Relaxed structures from a DFT study of Rh(CH3C(O)CC(CH3)O)(acac) adsorbed on Al/Rh-terminated RhAl(110)

They can include metastable forms and reference structures, such as a clean host or a free molecule. Learned potentials proposed many of the starting structures, and made any amorphous part.

A slab (Al56C10H13O4Rh57), relaxed in rev-vdW-DF2 with the first 56 atoms held:
140
Lattice="14.6469 0 0 -4.8823 12.0831 0 0 0 25" pbc="T T F"
Al 3.662 0 6
Al 10.985 0 6
Rh 1.221 0.863 6
Rh 8.544 0.863 6
Al 6.103 1.726 6
Al 13.426 1.726 6
Rh 3.662 2.589 6
Rh 10.985 2.589 6
Al 1.221 3.452 6
Al 8.544 3.452 6
Rh -1.221 4.315 6
Rh 6.103 4.315 6
Al 3.662 5.178 6
Al 10.985 5.178 6
Rh 1.221 6.042 6
Rh 8.544 6.042 6
Al -1.221 6.905 6
Al 6.103 6.905 6
Rh 3.662 7.768 6
Rh 10.985 7.768 6
Al 1.221 8.631 6
Al 8.544 8.631 6
Rh -1.221 9.494 6
Rh 6.103 9.494 6
Al -3.662 10.357 6
Al 3.662 10.357 6
Rh 1.221 11.22 6
Rh 8.544 11.22 6
Al 0 0 8.114
Al 7.323 0 8.114
Rh 4.882 0.863 8.114
Rh 12.206 0.863 8.114
Al 2.441 1.726 8.114
Al 9.765 1.726 8.114
Rh 0 2.589 8.114
Rh 7.323 2.589 8.114
Al 4.882 3.452 8.114
Al 12.206 3.452 8.114
Rh 2.441 4.315 8.114
Rh 9.765 4.315 8.114
Al 0 5.178 8.114
Al 7.323 5.178 8.114
Rh -2.441 6.042 8.114
Rh 4.882 6.042 8.114
Al 2.441 6.905 8.114
Al 9.765 6.905 8.114
Rh 0 7.768 8.114
Rh 7.323 7.768 8.114
Al -2.441 8.631 8.114
Al 4.882 8.631 8.114
Rh 2.441 9.494 8.114
Rh 9.765 9.494 8.114
Al 0 10.357 8.114
Al 7.323 10.357 8.114
Rh -2.441 11.22 8.114
Rh 4.882 11.22 8.114
Al 3.654 0.001 10.23
Rh 1.21 0.88 10.178
Rh 8.549 0.866 10.199
Al 6.099 1.72 10.23
Al 13.424 1.718 10.236
Rh 3.664 2.587 10.179
Rh 10.99 2.56 10.229
Al 8.553 3.447 10.239
Al 1.234 3.472 10.231
Rh -1.207 4.318 10.189
Rh 6.102 4.314 10.181
Al 3.663 5.183 10.233
Al 10.987 5.183 10.223
Rh 1.216 6.038 10.198
Rh 8.536 6.049 10.173
Al -1.215 6.907 10.229
Al 6.099 6.903 10.235
Rh 3.661 7.768 10.184
Rh 10.983 7.774 10.161
Al 1.22 8.629 10.233
Al 8.545 8.632 10.226
Rh -1.219 9.496 10.172
Rh 6.097 9.49 10.174
Al -3.663 10.364 10.236
Al 3.657 10.357 10.232
Rh 1.217 11.217 10.178
Rh 8.538 11.24 10.218
Al 6.096 12.081 10.26
Rh 4.87 0.858 12.238
Rh 7.317 2.585 12.231
Rh 2.463 4.323 12.226
Rh 9.745 4.352 12.225
Rh 4.887 6.042 12.244
Rh -2.444 6.09 12.212
Rh 0.002 7.77 12.231
Rh 7.317 7.763 12.242
Rh 2.433 9.488 12.243
Rh 9.76 9.479 12.223
Rh -2.429 11.223 12.236
Rh 4.864 11.2 12.245
Rh 12.208 0.905 12.294
Rh 0.003 2.559 12.252
Al 12.221 3.567 12.332
Al 2.426 1.72 12.406
Al 4.88 3.446 12.399
Al 7.317 5.185 12.407
Al 2.433 6.907 12.411
Al 9.764 6.915 12.405
Al 4.871 8.619 12.416
Al -2.44 8.653 12.398
Al 7.309 10.325 12.35
Al -0.001 10.351 12.425
Al 2.426 12.067 12.37
Al -4.813 12.043 12.54
Al 9.757 1.718 12.672
Al -0.008 5.181 12.65
O 13.607 0.239 14.02
C -0.615 2.606 14.292
Rh 11.865 2.502 14.45
O 0.044 4.871 14.516
O 9.825 2.014 14.619
H 7.162 2.276 14.574
C 13.571 1.343 14.844
C -0.151 3.732 15.067
H 7.621 0.821 15.472
C 7.635 1.92 15.525
C 9.031 2.432 15.585
O 11.754 3.678 16.179
C 13.506 0.889 16.284
H 12.768 0.077 16.355
H 7.027 2.264 16.37
C 0.207 3.68 16.522
H -0.163 0.469 16.582
C 9.41 3.323 16.577
H 0.722 2.747 16.78
C 10.671 3.939 16.793
H 0.839 4.542 16.765
H 13.231 1.686 16.98
H -0.718 3.741 17.117
H 8.62 3.61 17.269
H 10.891 5.989 17.326
C 10.773 5.021 17.838
H 11.672 4.867 18.451
H 9.887 5.07 18.481

A slab (Al56C10H13O4Rh57), relaxed in rev-vdW-DF2 with the first 56 atoms held:
140
Lattice="14.6469 0 0 -4.8823 12.0831 0 0 0 25" pbc="T T F"
Al 3.662 0 6
Al 10.985 0 6
Rh 1.221 0.863 6
Rh 8.544 0.863 6
Al 6.103 1.726 6
Al 13.426 1.726 6
Rh 3.662 2.589 6
Rh 10.985 2.589 6
Al 1.221 3.452 6
Al 8.544 3.452 6
Rh -1.221 4.315 6
Rh 6.103 4.315 6
Al 3.662 5.178 6
Al 10.985 5.178 6
Rh 1.221 6.042 6
Rh 8.544 6.042 6
Al -1.221 6.905 6
Al 6.103 6.905 6
Rh 3.662 7.768 6
Rh 10.985 7.768 6
Al 1.221 8.631 6
Al 8.544 8.631 6
Rh -1.221 9.494 6
Rh 6.103 9.494 6
Al -3.662 10.357 6
Al 3.662 10.357 6
Rh 1.221 11.22 6
Rh 8.544 11.22 6
Al 0 0 8.114
Al 7.323 0 8.114
Rh 4.882 0.863 8.114
Rh 12.206 0.863 8.114
Al 2.441 1.726 8.114
Al 9.765 1.726 8.114
Rh 0 2.589 8.114
Rh 7.323 2.589 8.114
Al 4.882 3.452 8.114
Al 12.206 3.452 8.114
Rh 2.441 4.315 8.114
Rh 9.765 4.315 8.114
Al 0 5.178 8.114
Al 7.323 5.178 8.114
Rh -2.441 6.042 8.114
Rh 4.882 6.042 8.114
Al 2.441 6.905 8.114
Al 9.765 6.905 8.114
Rh 0 7.768 8.114
Rh 7.323 7.768 8.114
Al -2.441 8.631 8.114
Al 4.882 8.631 8.114
Rh 2.441 9.494 8.114
Rh 9.765 9.494 8.114
Al 0 10.357 8.114
Al 7.323 10.357 8.114
Rh -2.441 11.22 8.114
Rh 4.882 11.22 8.114
Rh 8.55 0.864 10.18
Rh 3.675 2.578 10.197
Rh 10.994 2.581 10.185
Al 1.211 3.457 10.245
Al 8.541 3.456 10.228
Rh -1.202 4.299 10.187
Rh 6.092 4.304 10.203
Al 3.665 5.179 10.227
Al 10.978 5.184 10.23
Rh 8.536 6.04 10.181
Rh 1.215 6.055 10.162
Al -1.226 6.916 10.224
Al 6.1 6.903 10.23
Rh 3.664 7.766 10.166
Rh 10.975 7.76 10.173
Al 8.536 8.63 10.228
Al 1.217 8.651 10.237
Rh -1.217 9.484 10.161
Rh 6.101 9.498 10.178
Al -3.665 10.341 10.222
Al 3.658 10.361 10.227
Rh 1.208 11.236 10.182
Rh 8.556 11.238 10.209
Al -1.217 12.062 10.236
Al 6.109 12.079 10.242
Rh 1.194 0.883 10.255
Al 6.103 1.726 10.255
Al 13.443 1.735 10.275
Rh 7.342 2.593 12.226
Rh 9.749 4.321 12.239
Rh 2.426 4.366 12.209
Rh 4.88 6.053 12.229
Rh 12.196 6.059 12.229
Rh 0.002 7.79 12.233
Rh 7.316 7.764 12.241
Rh 2.459 9.504 12.227
Rh 9.752 9.463 12.227
Rh -2.366 11.112 12.211
Rh 4.879 11.216 12.242
Rh 4.889 0.804 12.325
Rh 12.212 0.869 12.26
Al 2.45 1.821 12.277
Al 12.142 3.523 12.349
Al 9.754 1.727 12.387
Al 7.313 5.191 12.406
Al -0.018 5.261 12.364
Al 2.442 6.944 12.386
Al 9.756 6.894 12.427
Al -2.431 8.612 12.401
Al 4.88 8.628 12.415
Al 7.328 10.337 12.378
Al 2.429 12.066 12.393
Rh -0.101 2.708 12.489
Al 4.87 3.453 12.606
Al -4.751 11.987 12.555
Al 0.076 10.327 12.802
O 0.392 0.485 14.346
Rh 2.517 0.647 14.335
H 12.295 0.641 14.313
C 4.647 0.87 14.432
C -0.375 1.639 14.444
O 5.026 3.225 14.464
O -0.171 10.553 14.616
C 0.181 2.926 14.743
C 12.891 1.337 14.97
H -0.567 3.684 14.992
C 5.028 2.099 15.081
H 12.304 2.245 15.15
C -0.445 11.716 15.151
C 1.445 3.188 15.402
H 2.684 4.918 15.55
H 0.933 5.295 15.633
O 2.317 2.313 15.658
H 12.999 0.775 15.916
C 1.707 4.576 15.928
C 5.523 2.191 16.495
H 6.233 3.025 16.567
C -0.839 11.596 16.606
H -1.581 10.788 16.692
H 5.993 1.264 16.841
H 3.631 0.434 17.03
H 1.775 4.541 17.027
H 4.669 2.42 17.153
H 0.039 11.285 17.198

A slab (Al56C10H13O4Rh57), relaxed in rev-vdW-DF2 with the first 56 atoms held:
140
Lattice="14.6469 0 0 -4.8823 12.0831 0 0 0 25" pbc="T T F"
Al 3.662 0 6
Al 10.985 0 6
Rh 1.221 0.863 6
Rh 8.544 0.863 6
Al 6.103 1.726 6
Al 13.426 1.726 6
Rh 3.662 2.589 6
Rh 10.985 2.589 6
Al 1.221 3.452 6
Al 8.544 3.452 6
Rh -1.221 4.315 6
Rh 6.103 4.315 6
Al 3.662 5.178 6
Al 10.985 5.178 6
Rh 1.221 6.042 6
Rh 8.544 6.042 6
Al -1.221 6.905 6
Al 6.103 6.905 6
Rh 3.662 7.768 6
Rh 10.985 7.768 6
Al 1.221 8.631 6
Al 8.544 8.631 6
Rh -1.221 9.494 6
Rh 6.103 9.494 6
Al -3.662 10.357 6
Al 3.662 10.357 6
Rh 1.221 11.22 6
Rh 8.544 11.22 6
Al 0 0 8.114
Al 7.323 0 8.114
Rh 4.882 0.863 8.114
Rh 12.206 0.863 8.114
Al 2.441 1.726 8.114
Al 9.765 1.726 8.114
Rh 0 2.589 8.114
Rh 7.323 2.589 8.114
Al 4.882 3.452 8.114
Al 12.206 3.452 8.114
Rh 2.441 4.315 8.114
Rh 9.765 4.315 8.114
Al 0 5.178 8.114
Al 7.323 5.178 8.114
Rh -2.441 6.042 8.114
Rh 4.882 6.042 8.114
Al 2.441 6.905 8.114
Al 9.765 6.905 8.114
Rh 0 7.768 8.114
Rh 7.323 7.768 8.114
Al -2.441 8.631 8.114
Al 4.882 8.631 8.114
Rh 2.441 9.494 8.114
Rh 9.765 9.494 8.114
Al 0 10.357 8.114
Al 7.323 10.357 8.114
Rh -2.441 11.22 8.114
Rh 4.882 11.22 8.114
Al 3.656 0.004 10.235
Al 10.988 0 10.233
Rh 1.233 0.846 10.184
Rh 8.54 0.859 10.2
Al 6.112 1.736 10.221
Al 13.416 1.724 10.225
Rh 3.659 2.596 10.156
Rh 10.979 2.584 10.181
Al 1.216 3.453 10.215
Al 8.546 3.454 10.226
Rh -1.222 4.306 10.16
Rh 6.106 4.322 10.168
Al 3.666 5.18 10.23
Al 10.973 5.169 10.219
Rh 8.54 6.049 10.18
Rh 1.227 6.057 10.205
Al 6.103 6.912 10.227
Rh 3.641 7.79 10.216
Rh 10.986 7.778 10.215
Al 1.217 8.628 10.243
Rh -1.242 9.493 10.238
Rh 6.106 9.495 10.181
Al 3.675 10.376 10.243
Rh 1.241 11.225 10.196
Rh 8.556 11.195 10.177
Al -1.219 6.891 10.256
Al 8.54 8.623 10.251
Al -3.656 10.352 10.289
Rh 4.857 0.943 12.199
Rh 12.208 0.858 12.237
Rh -0.01 2.589 12.223
Rh 7.328 2.612 12.219
Rh 2.431 4.281 12.218
Rh 9.752 4.307 12.237
Rh 12.179 5.948 12.216
Rh 4.9 6.054 12.227
Rh 4.904 11.232 12.242
Al 14.612 0.06 12.335
Rh 0.014 7.789 12.284
Rh 7.315 7.771 12.254
Rh 2.417 9.515 12.311
Al 0.035 10.483 12.269
Al 2.421 1.741 12.379
Al 9.761 1.735 12.429
Al 12.186 3.405 12.431
Al 4.885 3.501 12.384
Al -0.021 5.145 12.351
Al 7.332 5.181 12.428
Al 9.736 6.888 12.395
Al 4.882 8.64 12.373
Rh 9.784 9.532 12.351
Al 7.337 10.356 12.423
Rh -2.499 11.255 12.399
Al 2.49 6.782 12.499
Al -2.449 8.469 12.491
Al 7.351 0.044 12.609
O 1.562 7.359 14.002
Rh -0.827 9.517 14.207
C 1.278 9.776 14.227
C 2.096 8.609 14.334
O -2.783 8.743 14.309
C 10.72 9.57 14.371
C -3.619 11.024 14.396
O 2.082 12.014 14.485
H -4.537 11.611 14.575
C 1.616 10.954 15.013
H 3.934 7.73 15.06
H 1.337 1.463 15.227
C -2.543 11.609 15.192
H 9.52 8.034 15.324
C 3.203 8.498 15.354
C 9.788 9.088 15.469
H 3.729 9.455 15.487
H 8.864 9.681 15.493
O -1.48 11.018 15.557
C 2.115 0.904 15.767
H 3.053 1.476 15.764
H 2.773 8.184 16.322
H 10.305 9.185 16.443
C 1.358 10.989 16.483
H 0.469 11.616 16.664
H 1.792 0.789 16.816
H 1.154 9.991 16.889
H 2.215 11.453 16.992

A slab (Al56C10H13O4Rh57), relaxed in rev-vdW-DF2 with the first 56 atoms held:
140
Lattice="14.6469 0 0 -4.8823 12.0831 0 0 0 25" pbc="T T F"
Al 3.662 0 6
Al 10.985 0 6
Rh 1.221 0.863 6
Rh 8.544 0.863 6
Al 6.103 1.726 6
Al 13.426 1.726 6
Rh 3.662 2.589 6
Rh 10.985 2.589 6
Al 1.221 3.452 6
Al 8.544 3.452 6
Rh -1.221 4.315 6
Rh 6.103 4.315 6
Al 3.662 5.178 6
Al 10.985 5.178 6
Rh 1.221 6.042 6
Rh 8.544 6.042 6
Al -1.221 6.905 6
Al 6.103 6.905 6
Rh 3.662 7.768 6
Rh 10.985 7.768 6
Al 1.221 8.631 6
Al 8.544 8.631 6
Rh -1.221 9.494 6
Rh 6.103 9.494 6
Al -3.662 10.357 6
Al 3.662 10.357 6
Rh 1.221 11.22 6
Rh 8.544 11.22 6
Al 0 0 8.114
Al 7.323 0 8.114
Rh 4.882 0.863 8.114
Rh 12.206 0.863 8.114
Al 2.441 1.726 8.114
Al 9.765 1.726 8.114
Rh 0 2.589 8.114
Rh 7.323 2.589 8.114
Al 4.882 3.452 8.114
Al 12.206 3.452 8.114
Rh 2.441 4.315 8.114
Rh 9.765 4.315 8.114
Al 0 5.178 8.114
Al 7.323 5.178 8.114
Rh -2.441 6.042 8.114
Rh 4.882 6.042 8.114
Al 2.441 6.905 8.114
Al 9.765 6.905 8.114
Rh 0 7.768 8.114
Rh 7.323 7.768 8.114
Al -2.441 8.631 8.114
Al 4.882 8.631 8.114
Rh 2.441 9.494 8.114
Rh 9.765 9.494 8.114
Al 0 10.357 8.114
Al 7.323 10.357 8.114
Rh -2.441 11.22 8.114
Rh 4.882 11.22 8.114
Al 3.663 0.004 10.237
Rh 8.554 0.843 10.187
Rh 1.228 0.862 10.172
Al 6.101 1.724 10.227
Al 13.431 1.733 10.226
Rh 3.659 2.592 10.177
Rh 10.992 2.581 10.169
Al 8.55 3.439 10.231
Al 1.22 3.458 10.234
Rh -1.214 4.314 10.181
Rh 6.089 4.34 10.219
Al 3.639 5.18 10.241
Al 10.995 5.176 10.223
Rh 1.224 6.048 10.197
Rh 8.53 6.042 10.203
Al -1.218 6.904 10.227
Al 6.101 6.898 10.234
Rh 3.658 7.756 10.198
Rh 10.974 7.8 10.2
Al 1.215 8.628 10.23
Rh -1.229 9.5 10.181
Rh 6.121 9.474 10.179
Al 3.659 10.36 10.231
Rh 1.207 11.231 10.169
Rh 8.556 11.196 10.2
Al 6.093 12.077 10.244
Al 8.564 8.634 10.27
Al -3.663 10.356 10.276
Rh 4.883 0.873 12.246
Rh 12.22 0.881 12.216
Rh 0.009 2.59 12.24
Rh 7.32 2.555 12.224
Rh 2.428 4.31 12.244
Rh 9.814 4.291 12.218
Rh -2.421 6.042 12.232
Rh 7.341 7.75 12.236
Rh -0.012 7.765 12.229
Rh 2.389 9.531 12.207
Al 0.023 0.025 12.325
Rh 4.868 6.093 12.303
Al 9.822 6.87 12.336
Al 4.801 8.675 12.317
Al 7.289 10.379 12.341
Rh -2.426 11.236 12.256
Rh 4.854 11.21 12.275
Al 2.452 1.736 12.417
Al 9.767 1.713 12.408
Al 4.881 3.447 12.376
Al 12.234 3.46 12.428
Al 0 5.18 12.435
Al -2.423 8.631 12.409
Rh 9.751 9.48 12.425
Al -0.013 10.37 12.415
Al 2.43 12.08 12.436
Al 7.423 5.053 12.471
Al 2.409 6.904 12.619
O 7.164 6.037 13.991
C 5.107 7.354 14.138
C 5.817 6.105 14.303
Rh 6.193 9.206 14.266
O 2.732 7.285 14.509
C 9.407 9.565 14.802
O 7.378 10.853 14.847
C 3.894 7.53 14.949
H 10.469 9.669 15.045
C 8.642 10.765 15.019
H 13.744 0.817 15.184
H 5.829 4.128 15.167
C 8.819 8.343 15.335
C 5.432 5.129 15.389
H -4.252 11.981 15.411
H 4.342 5.058 15.514
H 10.765 7.378 15.472
O 7.585 8.162 15.517
H 9.338 6.282 15.552
C 9.311 11.982 15.591
C 9.739 7.264 15.844
H 5.887 5.46 16.341
C 4.007 8.091 16.334
H 3.852 9.184 16.276
H 9.139 11.976 16.681
H 5 7.907 16.766
H 9.752 7.305 16.946
H 3.213 7.681 16.973
